Relaxed structures: Fm-3m RbF(100) on Fd-3m Si(110)

4 cells of RbF(100) on 3 of Si(110), with [011] along [1-10]; the film is strained by +3.1% and −2.8% in the plane and +0.1% along its normal. The learned potential PET-MAD placed the film on the substrate, for up to three pairs of terminations. DFT then relaxed up to 6 Å on each side of the interface, with the rest of the substrate held and the rest of the film rigid, and the same atoms of each slab alone.

The interface (28 F, 6 H, 28 Rb and 72 Si atoms), relaxed in r2SCAN+rVV10:
134
Lattice="3.8403 0 0 0 16.293 0 0 0 56" pbc="T T F"
H 0.008 2.223 6.823
H 1.932 4.58 6.823
H 0.008 7.654 6.823
H 1.932 10.011 6.823
H 0.008 13.085 6.823
H 1.932 15.443 6.823
Si 1.927 0.02 8.039
Si 0.008 1.355 8.04
Si 1.927 5.451 8.039
Si 0.008 6.786 8.04
Si 1.927 10.882 8.039
Si 0.008 12.217 8.04
Si 0.006 2.723 9.939
Si 1.927 4.077 9.938
Si 0.006 8.154 9.939
Si 1.927 9.508 9.938
Si 0.006 13.585 9.939
Si 1.927 14.939 9.938
Si 1.922 0.004 11.853
Si 0.004 1.359 11.851
Si 1.922 5.435 11.853
Si 0.004 6.79 11.851
Si 1.922 10.866 11.853
Si 0.004 12.221 11.851
Si 0 2.716 13.766
Si 1.92 4.073 13.766
Si 0 8.146 13.766
Si 1.92 9.504 13.766
Si 0 13.578 13.766
Si 1.92 14.935 13.766
Si 1.92 0 15.686
Si 0 1.358 15.686
Si 1.92 5.431 15.686
Si 0 6.789 15.686
Si 1.92 10.862 15.686
Si 0 12.22 15.686
Si 0 2.716 17.607
Si 1.92 4.073 17.607
Si 0 8.146 17.607
Si 1.92 9.504 17.607
Si 0 13.578 17.607
Si 1.92 14.935 17.607
Si 1.92 0 19.527
Si 0 1.358 19.527
Si 1.92 5.431 19.527
Si 0 6.789 19.527
Si 1.92 10.862 19.527
Si 0 12.22 19.527
Si 0 2.716 21.447
Si 1.92 4.073 21.447
Si 0 8.146 21.447
Si 1.92 9.504 21.447
Si 0 13.578 21.447
Si 1.92 14.935 21.447
Si 1.92 0 23.367
Si 0 1.358 23.367
Si 1.92 5.431 23.367
Si 0 6.789 23.367
Si 1.92 10.862 23.367
Si 0 12.22 23.367
Si 1.92 4.029 25.218
Si 0 8.195 25.22
Si 0 2.707 25.266
Si 1.921 9.533 25.322
Si 0 13.555 25.412
Si 1.92 14.991 25.376
Si 1.921 5.476 27.006
Si 0 6.814 27.095
Si 1.92 0.176 27.279
Si 0 1.559 27.308
Si 0.001 11.902 27.298
Si 1.921 10.565 27.43
Si 0 13.867 28.467
Si 3.839 3.141 29.081
Si 1.918 4.455 29.136
Si 1.92 14.981 29.102
Si 3.837 7.934 29.154
Si 1.916 6.74 29.953
F 1.916 6.788 31.675
Rb 3.83 0.629 32.161
Rb 3.829 9.275 32.291
Rb 3.829 13.092 32.268
Rb 3.833 4.468 32.356
F 1.908 11.039 32.545
F 1.912 2.688 32.58
F 1.908 14.989 32.604
F 3.837 4.865 35.114
F 3.837 8.788 35.063
F 3.834 0.728 35.232
Rb 1.915 2.667 35.234
Rb 1.918 6.822 35.219
Rb 1.915 10.964 35.226
F 3.834 12.906 35.219
Rb 1.914 14.983 35.224
Rb 0.002 0.706 37.996
F 1.922 2.742 37.996
Rb 0.002 4.779 37.996
F 1.922 6.815 37.996
Rb 0.002 8.852 37.996
F 1.922 10.889 37.996
Rb 0.002 12.925 37.996
F 1.922 14.962 37.996
F 0.002 0.706 40.795
Rb 1.922 2.742 40.795
F 0.002 4.779 40.795
Rb 1.922 6.815 40.795
F 0.002 8.852 40.795
Rb 1.922 10.889 40.795
F 0.002 12.925 40.795
Rb 1.922 14.962 40.795
Rb 0.002 0.706 43.593
F 1.922 2.742 43.593
Rb 0.002 4.779 43.593
F 1.922 6.815 43.593
Rb 0.002 8.852 43.593
F 1.922 10.889 43.593
Rb 0.002 12.925 43.593
F 1.922 14.962 43.593
F 0.002 0.709 46.419
Rb 1.932 2.75 46.388
F 0.002 4.782 46.419
Rb 1.932 6.823 46.388
F 0.002 8.855 46.419
Rb 1.932 10.896 46.388
F 0.002 12.928 46.419
Rb 1.932 14.97 46.388
F 1.922 2.74 49.138
F 1.922 6.813 49.138
F 1.922 10.886 49.138
F 1.922 14.96 49.138
Rb 0.002 0.705 49.192
Rb 0.002 4.778 49.192
Rb 0.002 8.852 49.192
Rb 0.002 12.925 49.192

The strained slab of Fm-3m RbF(100) alone (28 F and 28 Rb atoms), relaxed in r2SCAN+rVV10:
56
Lattice="3.8403 0 0 0 16.293 0 0 0 30.24" pbc="T T F"
Rb 0.016 0.659 6.721
Rb 0.016 4.732 6.721
Rb 0.016 8.806 6.721
Rb 0.016 12.879 6.721
F 1.936 2.696 6.776
F 1.936 6.769 6.776
F 1.936 10.842 6.776
F 1.936 14.915 6.776
F 0.016 0.66 9.501
Rb 1.937 2.696 9.531
F 0.016 4.733 9.501
Rb 1.937 6.769 9.531
F 0.016 8.806 9.501
Rb 1.937 10.842 9.531
F 0.016 12.88 9.501
Rb 1.937 14.915 9.531
Rb 0.017 0.658 12.323
F 1.937 2.695 12.323
Rb 0.017 4.732 12.323
F 1.937 6.768 12.323
Rb 0.017 8.805 12.323
F 1.937 10.841 12.323
Rb 0.017 12.878 12.323
F 1.937 14.915 12.323
F 0.017 0.658 15.122
Rb 1.937 2.695 15.122
F 0.017 4.732 15.122
Rb 1.937 6.768 15.122
F 0.017 8.805 15.122
Rb 1.937 10.841 15.122
F 0.017 12.878 15.122
Rb 1.937 14.915 15.122
Rb 0.017 0.658 17.92
F 1.937 2.695 17.92
Rb 0.017 4.732 17.92
F 1.937 6.768 17.92
Rb 0.017 8.805 17.92
F 1.937 10.841 17.92
Rb 0.017 12.878 17.92
F 1.937 14.915 17.92
F 0.017 0.661 20.745
Rb 1.947 2.703 20.715
F 0.017 4.735 20.745
Rb 1.947 6.776 20.715
F 0.017 8.808 20.745
Rb 1.947 10.849 20.715
F 0.017 12.881 20.745
Rb 1.947 14.923 20.715
Rb 0.017 0.658 23.519
F 1.937 2.693 23.465
Rb 0.017 4.731 23.519
F 1.937 6.766 23.465
Rb 0.017 8.805 23.519
F 1.937 10.839 23.465
Rb 0.017 12.878 23.519
F 1.937 14.912 23.465
